Relaxed structures: F-43m CdS(110) on Pnma CsPbBr3(010)

6 cells of CdS(110) on 2 of CsPbBr3(010), with [1-10] along [001]; the film is strained by −4.1% and −4.2% in the plane and +4.7% along its normal. The learned potential PET-MAD placed the film on the substrate, for up to three pairs of terminations. DFT then relaxed up to 6 Å on each side of the interface, with the rest of the substrate held and the rest of the film rigid, and the same atoms of each slab alone.

The interface (48 Br, 66 Cd, 16 Cs, 16 Pb and 66 S atoms), relaxed in r2SCAN+rVV10:
212
Lattice="7.9385 0 0 0 16.858 0 0 0 60.48" pbc="T T F"
Br 0.334 0.029 7.641
Br 3.622 4.257 7.645
Br 0.334 8.458 7.641
Br 3.622 12.686 7.645
Cs 7.91 3.66 7.928
Cs 4.011 7.874 7.928
Cs 7.91 12.089 7.928
Cs 4.011 16.303 7.928
Br 5.485 1.664 10.247
Br 6.424 5.88 10.25
Br 5.485 10.093 10.247
Br 6.424 14.309 10.25
Pb 3.96 4.213 10.568
Pb 0.011 8.424 10.564
Pb 3.96 12.642 10.568
Pb 0.011 16.853 10.564
Br 1.503 2.573 11.037
Br 2.468 6.785 11.037
Br 1.503 11.002 11.037
Br 2.468 15.214 11.037
Cs 3.791 0.582 13.599
Br 4.482 4.184 13.599
Cs 0.179 4.796 13.599
Br 7.426 8.398 13.599
Cs 3.791 9.011 13.599
Br 4.482 12.613 13.599
Cs 0.179 13.225 13.599
Br 7.426 16.827 13.599
Br 1.507 2.561 16.13
Br 2.463 6.776 16.13
Br 1.507 10.99 16.13
Br 2.463 15.204 16.13
Pb 0 0 16.539
Pb 3.969 4.215 16.539
Pb 0 8.429 16.539
Pb 3.969 12.643 16.539
Br 5.476 1.653 16.947
Br 6.432 5.868 16.947
Br 5.476 10.083 16.947
Br 6.432 14.297 16.947
Br 0.513 0.031 19.478
Cs 7.76 3.633 19.478
Br 3.457 4.245 19.478
Cs 4.148 7.847 19.478
Br 0.513 8.46 19.478
Cs 7.76 12.062 19.478
Br 3.457 12.674 19.478
Cs 4.148 16.276 19.478
Br 5.476 1.653 22.009
Br 6.432 5.868 22.009
Br 5.476 10.083 22.009
Br 6.432 14.297 22.009
Pb 0 0 22.417
Pb 3.969 4.215 22.417
Pb 0 8.429 22.417
Pb 3.969 12.643 22.417
Br 1.507 2.561 22.825
Br 2.463 6.776 22.825
Br 1.507 10.99 22.825
Br 2.463 15.204 22.825
Cs 3.773 9.136 25.203
Br 3.947 3.592 25.418
Br 7.39 9.429 25.366
Br 4.373 12.865 25.374
Cs 0.171 13.142 25.405
Br 7.584 16.839 25.437
Cs 7.702 3.814 25.465
Cs 3.867 16.813 25.853
Br 1.896 6.539 26.803
Br 5.89 6.472 26.79
Pb 7.804 8.277 27.945
Br 1.727 10.804 27.876
Pb 3.852 4.83 28.129
Br 5.774 2.401 28.402
Pb 4.104 12.18 28.45
Br 1.916 14.653 28.539
Pb 7.919 0.172 28.568
Br 1.497 3.037 28.63
Br 5.787 15.054 28.808
Br 5.125 9.446 28.896
S 7.487 6.445 30.676
S 3.557 6.357 30.803
S 7.475 12.054 30.762
S 3.495 0.566 30.866
Cd 5.476 1.974 31.14
Cd 5.5 7.89 31.138
S 3.629 12.316 31.119
Cd 1.458 13.565 31.052
S 7.632 0.728 31.217
Cd 1.726 2.227 31.25
Cd 5.735 13.733 31.28
Cd 1.556 7.636 31.433
Cd 7.454 5.273 32.942
S 5.544 3.645 33.041
Cd 7.52 10.953 32.976
S 1.563 3.807 33.144
Cd 3.622 5.251 33.084
Cd 3.614 10.811 33.118
S 5.601 9.301 33.176
S 1.566 9.354 33.176
S 1.597 14.849 33.221
Cd 3.501 16.494 33.152
S 5.539 15.024 33.36
Cd 7.612 16.393 33.422
S 7.536 6.437 35.233
S 3.546 0.921 35.325
Cd 1.606 2.503 35.29
Cd 5.517 2.474 35.283
S 3.572 6.499 35.284
Cd 1.557 8.016 35.339
Cd 5.582 8.014 35.347
S 7.54 12.047 35.275
S 3.57 12.064 35.312
S 7.544 1.003 35.414
Cd 1.581 13.579 35.374
Cd 5.56 13.57 35.389
S 1.581 3.701 37.485
S 5.551 3.701 37.485
Cd 3.566 5.232 37.486
Cd 7.536 5.232 37.486
S 1.581 9.321 37.485
S 5.551 9.321 37.485
Cd 3.566 10.852 37.486
Cd 7.536 10.852 37.486
S 1.581 14.94 37.485
S 5.551 14.94 37.485
Cd 3.566 16.471 37.486
Cd 7.536 16.471 37.486
S 3.566 0.892 39.654
S 7.535 0.892 39.654
Cd 1.582 2.423 39.656
Cd 5.551 2.423 39.656
S 3.566 6.511 39.654
S 7.535 6.511 39.654
Cd 1.582 8.042 39.656
Cd 5.551 8.042 39.656
S 3.566 12.13 39.654
S 7.535 12.13 39.654
Cd 1.582 13.661 39.656
Cd 5.551 13.661 39.656
S 1.581 3.701 41.824
S 5.551 3.701 41.824
Cd 3.566 5.232 41.825
Cd 7.536 5.232 41.825
S 1.581 9.321 41.824
S 5.551 9.321 41.824
Cd 3.566 10.852 41.825
Cd 7.536 10.852 41.825
S 1.581 14.94 41.824
S 5.551 14.94 41.824
Cd 3.566 16.471 41.825
Cd 7.536 16.471 41.825
S 3.566 0.892 43.993
S 7.535 0.892 43.993
Cd 1.582 2.423 43.995
Cd 5.551 2.423 43.995
S 3.566 6.511 43.993
S 7.535 6.511 43.993
Cd 1.582 8.042 43.995
Cd 5.551 8.042 43.995
S 3.566 12.13 43.993
S 7.535 12.13 43.993
Cd 1.582 13.661 43.995
Cd 5.551 13.661 43.995
S 1.581 3.701 46.163
S 5.551 3.701 46.163
Cd 3.566 5.232 46.164
Cd 7.536 5.232 46.164
S 1.581 9.321 46.163
S 5.551 9.321 46.163
Cd 3.566 10.852 46.164
Cd 7.536 10.852 46.164
S 1.581 14.94 46.163
S 5.551 14.94 46.163
Cd 3.566 16.471 46.164
Cd 7.536 16.471 46.164
Cd 1.582 2.377 48.277
Cd 5.551 2.377 48.277
Cd 1.582 7.996 48.277
Cd 5.551 7.996 48.277
Cd 1.582 13.616 48.277
Cd 5.551 13.616 48.277
S 3.567 0.846 48.364
S 7.536 0.846 48.364
S 3.567 6.465 48.364
S 7.536 6.465 48.364
S 3.567 12.084 48.364
S 7.536 12.084 48.364
S 1.582 3.71 50.412
S 5.551 3.71 50.412
S 1.582 9.33 50.412
S 5.551 9.33 50.412
S 1.582 14.949 50.412
S 5.551 14.949 50.412
Cd 3.567 5.239 50.616
Cd 7.536 5.239 50.616
Cd 3.567 10.859 50.616
Cd 7.536 10.859 50.616
Cd 3.567 16.478 50.616
Cd 7.536 16.478 50.616
Cd 1.583 1.991 52.163
Cd 5.552 1.991 52.163
Cd 1.583 7.611 52.163
Cd 5.552 7.611 52.163
Cd 1.583 13.23 52.163
Cd 5.552 13.23 52.163
S 3.567 0.748 52.85
S 7.537 0.748 52.85
S 3.567 6.367 52.85
S 7.537 6.367 52.85
S 3.567 11.986 52.85
S 7.537 11.986 52.85

The strained slab of F-43m CdS(110) alone (66 Cd and 66 S atoms), relaxed in r2SCAN+rVV10:
132
Lattice="7.9385 0 0 0 16.858 0 0 0 35.84" pbc="T T F"
S 3.577 0.749 6.896
S 7.546 0.75 6.896
S 3.572 6.367 6.895
S 7.542 6.368 6.895
S 3.573 11.988 6.896
S 7.54 11.989 6.896
Cd 1.592 1.995 7.581
Cd 5.56 1.994 7.582
Cd 1.588 7.614 7.582
Cd 5.556 7.613 7.582
Cd 1.587 13.234 7.582
Cd 5.556 13.234 7.582
Cd 3.572 5.242 9.127
Cd 7.54 5.242 9.127
Cd 3.572 10.863 9.128
Cd 7.542 10.862 9.127
Cd 3.575 16.482 9.129
Cd 7.546 16.481 9.127
S 1.587 3.715 9.334
S 5.556 3.715 9.334
S 1.587 9.335 9.334
S 5.558 9.335 9.334
S 1.59 14.953 9.334
S 5.56 14.954 9.334
S 7.543 0.849 11.378
S 3.574 0.851 11.378
S 3.574 6.47 11.377
S 7.541 6.468 11.376
S 3.573 12.089 11.378
S 7.541 12.089 11.378
Cd 1.589 2.381 11.466
Cd 5.559 2.382 11.465
Cd 1.586 8.001 11.465
Cd 5.558 8.001 11.465
Cd 1.587 13.621 11.466
Cd 5.558 13.621 11.466
S 1.588 3.709 13.58
S 5.557 3.709 13.58
Cd 3.573 5.24 13.581
Cd 7.542 5.24 13.581
S 1.588 9.328 13.58
S 5.557 9.328 13.58
Cd 3.573 10.859 13.581
Cd 7.542 10.859 13.581
S 1.588 14.947 13.58
S 5.557 14.947 13.58
Cd 3.573 16.478 13.581
Cd 7.542 16.478 13.581
S 3.572 0.899 15.749
S 7.542 0.899 15.749
S 3.572 6.518 15.749
S 7.542 6.518 15.749
S 3.572 12.138 15.749
S 7.542 12.138 15.749
Cd 1.588 2.43 15.751
Cd 5.557 2.43 15.751
Cd 1.588 8.049 15.751
Cd 5.557 8.049 15.751
Cd 1.588 13.669 15.751
Cd 5.557 13.669 15.751
S 1.588 3.709 17.919
S 5.557 3.709 17.919
Cd 3.573 5.24 17.92
Cd 7.542 5.24 17.92
S 1.588 9.328 17.919
S 5.557 9.328 17.919
Cd 3.573 10.859 17.92
Cd 7.542 10.859 17.92
S 1.588 14.947 17.919
S 5.557 14.947 17.919
Cd 3.573 16.478 17.92
Cd 7.542 16.478 17.92
S 3.572 0.899 20.089
S 7.542 0.899 20.089
Cd 1.588 2.43 20.09
Cd 5.557 2.43 20.09
S 3.572 6.518 20.089
S 7.542 6.518 20.089
Cd 1.588 8.049 20.09
Cd 5.557 8.049 20.09
S 3.572 12.138 20.089
S 7.542 12.138 20.089
Cd 1.588 13.669 20.09
Cd 5.557 13.669 20.09
S 1.588 3.709 22.258
S 5.557 3.709 22.258
Cd 3.573 5.24 22.26
Cd 7.542 5.24 22.26
S 1.588 9.328 22.258
S 5.557 9.328 22.258
Cd 3.573 10.859 22.26
Cd 7.542 10.859 22.26
S 1.588 14.947 22.258
S 5.557 14.947 22.258
Cd 3.573 16.478 22.26
Cd 7.542 16.478 22.26
Cd 1.588 2.384 24.372
Cd 5.558 2.384 24.372
Cd 1.588 8.004 24.372
Cd 5.558 8.004 24.372
Cd 1.588 13.623 24.372
Cd 5.558 13.623 24.372
S 3.573 0.853 24.459
S 7.542 0.853 24.459
S 3.573 6.472 24.459
S 7.542 6.472 24.459
S 3.573 12.091 24.459
S 7.542 12.091 24.459
S 1.589 3.718 26.507
S 5.558 3.718 26.507
S 1.589 9.337 26.507
S 5.558 9.337 26.507
S 1.589 14.957 26.507
S 5.558 14.957 26.507
Cd 3.573 5.247 26.712
Cd 7.543 5.247 26.712
Cd 3.573 10.866 26.712
Cd 7.543 10.866 26.712
Cd 3.573 16.485 26.712
Cd 7.543 16.485 26.712
Cd 1.589 1.999 28.258
Cd 5.558 1.999 28.258
Cd 1.589 7.618 28.258
Cd 5.558 7.618 28.258
Cd 1.589 13.237 28.258
Cd 5.558 13.237 28.258
S 3.574 0.755 28.945
S 7.543 0.755 28.945
S 3.574 6.375 28.945
S 7.543 6.375 28.945
S 3.574 11.994 28.945
S 7.543 11.994 28.945

The interface (48 Br, 66 Cd, 16 Cs, 16 Pb and 66 S atoms), relaxed in r2SCAN+rVV10:
212
Lattice="7.9385 0 0 0 16.858 0 0 0 60.48" pbc="T T F"
Br 1.505 2.503 7.617
Br 2.477 6.724 7.617
Br 1.505 10.932 7.617
Br 2.477 15.153 7.617
Pb 3.928 4.142 7.84
Pb 0.044 8.354 7.84
Pb 3.928 12.571 7.84
Pb 0.044 16.783 7.84
Br 5.606 1.722 8.398
Br 6.309 5.936 8.405
Br 5.606 10.151 8.398
Br 6.309 14.365 8.405
Br 0.515 0.004 10.666
Cs 7.768 3.653 10.716
Br 3.457 4.221 10.669
Cs 4.153 7.87 10.715
Br 0.515 8.433 10.666
Cs 7.768 12.082 10.716
Br 3.457 12.65 10.669
Cs 4.153 16.299 10.715
Br 5.476 1.653 13.262
Br 6.432 5.868 13.262
Br 5.476 10.083 13.262
Br 6.432 14.297 13.262
Pb 0 0 13.67
Pb 3.969 4.215 13.67
Pb 0 8.429 13.67
Pb 3.969 12.643 13.67
Br 1.507 2.561 14.079
Br 2.463 6.776 14.079
Br 1.507 10.99 14.079
Br 2.463 15.204 14.079
Cs 3.791 0.582 16.61
Br 4.482 4.184 16.61
Cs 0.179 4.796 16.61
Br 7.426 8.398 16.61
Cs 3.791 9.011 16.61
Br 4.482 12.613 16.61
Cs 0.179 13.225 16.61
Br 7.426 16.827 16.61
Br 1.507 2.561 19.14
Br 2.463 6.776 19.14
Br 1.507 10.99 19.14
Br 2.463 15.204 19.14
Pb 0 0 19.549
Pb 3.969 4.215 19.549
Pb 0 8.429 19.549
Pb 3.969 12.643 19.549
Br 5.476 1.653 19.957
Br 6.432 5.868 19.957
Br 5.476 10.083 19.957
Br 6.432 14.297 19.957
Br 0.513 0.031 22.488
Cs 7.76 3.633 22.488
Br 3.457 4.245 22.488
Cs 4.148 7.847 22.488
Br 0.513 8.46 22.488
Cs 7.76 12.062 22.488
Br 3.457 12.674 22.488
Cs 4.148 16.276 22.488
Br 5.608 1.714 24.817
Br 6.504 5.914 25.015
Br 5.519 10.016 25.158
Br 6.276 14.368 25.2
Br 1.73 2.389 25.33
Pb 0.021 0.057 25.364
Pb 4.065 4.184 25.498
Pb 3.924 12.537 25.502
Pb 0.104 8.367 25.577
Br 2.29 14.996 25.559
Br 2.558 6.778 25.807
Br 1.458 11.016 26.182
Cs 4.172 0.058 27.831
Cs 0.12 4.296 27.923
Br 4.272 3.583 28.241
Br 7.876 0.75 28.298
Cs 3.987 8.899 28.335
Cs 0.214 13.765 28.439
Br 4.236 13.174 28.529
Br 7.781 7.911 28.631
S 1.987 5.037 30.837
S 5.991 10.523 30.847
S 2.104 10.581 30.812
S 6.218 4.963 30.913
S 5.951 16.023 30.925
S 2.157 16.067 30.864
Cd 0.07 0.523 31.13
Cd 0.099 6.662 31.116
Cd 4.074 12.104 31.073
Cd 4.115 6.008 31.452
Cd 0.065 11.635 31.624
Cd 4.062 0.561 31.661
Cd 1.96 3.834 33.026
Cd 2.17 9.431 33.049
S 0.123 2.115 33.084
Cd 6.192 3.793 33.109
Cd 5.97 9.408 33.098
Cd 2.098 14.981 33.125
S 4.061 7.796 33.194
S 0.109 7.987 33.214
S 4.052 13.413 33.199
Cd 6.018 14.966 33.191
S 4.062 2.392 33.252
S 0.095 13.465 33.258
Cd 0.117 0.959 35.331
Cd 4.059 0.981 35.347
S 2.052 5.008 35.288
S 6.082 5.035 35.315
Cd 0.11 6.606 35.318
S 2.098 10.617 35.3
S 6.046 10.637 35.314
S 2.098 16.269 35.304
S 6.048 16.299 35.328
Cd 4.056 6.523 35.376
Cd 0.113 12.133 35.401
Cd 4.063 12.161 35.372
S 0.102 2.243 37.495
S 4.071 2.243 37.495
Cd 2.087 3.774 37.496
Cd 6.056 3.774 37.496
S 0.102 7.862 37.495
S 4.071 7.862 37.495
Cd 2.087 9.393 37.496
Cd 6.056 9.393 37.496
S 0.102 13.482 37.495
S 4.071 13.482 37.495
Cd 2.087 15.012 37.496
Cd 6.056 15.012 37.496
Cd 0.102 0.964 39.665
Cd 4.071 0.964 39.665
S 2.086 5.053 39.664
S 6.055 5.053 39.664
Cd 0.102 6.583 39.665
Cd 4.071 6.583 39.665
S 2.086 10.672 39.664
S 6.055 10.672 39.664
Cd 0.102 12.203 39.665
Cd 4.071 12.203 39.665
S 2.086 16.291 39.664
S 6.055 16.291 39.664
S 0.102 2.243 41.834
S 4.071 2.243 41.834
Cd 2.087 3.774 41.835
Cd 6.056 3.774 41.835
S 0.102 7.862 41.834
S 4.071 7.862 41.834
Cd 2.087 9.393 41.835
Cd 6.056 9.393 41.835
S 0.102 13.482 41.834
S 4.071 13.482 41.834
Cd 2.087 15.012 41.835
Cd 6.056 15.012 41.835
Cd 0.102 0.964 44.005
Cd 4.071 0.964 44.005
S 2.086 5.053 44.003
S 6.055 5.053 44.003
Cd 0.102 6.583 44.005
Cd 4.071 6.583 44.005
S 2.086 10.672 44.003
S 6.055 10.672 44.003
Cd 0.102 12.203 44.005
Cd 4.071 12.203 44.005
S 2.086 16.291 44.003
S 6.055 16.291 44.003
S 0.102 2.243 46.173
S 4.071 2.243 46.173
Cd 2.087 3.774 46.174
Cd 6.056 3.774 46.174
S 0.102 7.862 46.173
S 4.071 7.862 46.173
Cd 2.087 9.393 46.174
Cd 6.056 9.393 46.174
S 0.102 13.482 46.173
S 4.071 13.482 46.173
Cd 2.087 15.012 46.174
Cd 6.056 15.012 46.174
Cd 0.102 0.918 48.287
Cd 4.072 0.918 48.287
Cd 0.102 6.538 48.287
Cd 4.072 6.538 48.287
Cd 0.102 12.157 48.287
Cd 4.072 12.157 48.287
S 2.087 5.006 48.374
S 6.056 5.006 48.374
S 2.087 10.626 48.374
S 6.056 10.626 48.374
S 2.087 16.245 48.374
S 6.056 16.245 48.374
S 0.103 2.252 50.422
S 4.072 2.252 50.422
S 0.103 7.871 50.422
S 4.072 7.871 50.422
S 0.103 13.491 50.422
S 4.072 13.491 50.422
Cd 2.087 3.781 50.626
Cd 6.056 3.781 50.626
Cd 2.087 9.4 50.626
Cd 6.056 9.4 50.626
Cd 2.087 15.02 50.626
Cd 6.056 15.02 50.626
Cd 0.103 0.533 52.173
Cd 4.072 0.533 52.173
Cd 0.103 6.152 52.173
Cd 4.072 6.152 52.173
Cd 0.103 11.771 52.173
Cd 4.072 11.771 52.173
S 2.088 4.909 52.86
S 6.057 4.909 52.86
S 2.088 10.528 52.86
S 6.057 10.528 52.86
S 2.088 16.147 52.86
S 6.057 16.147 52.86
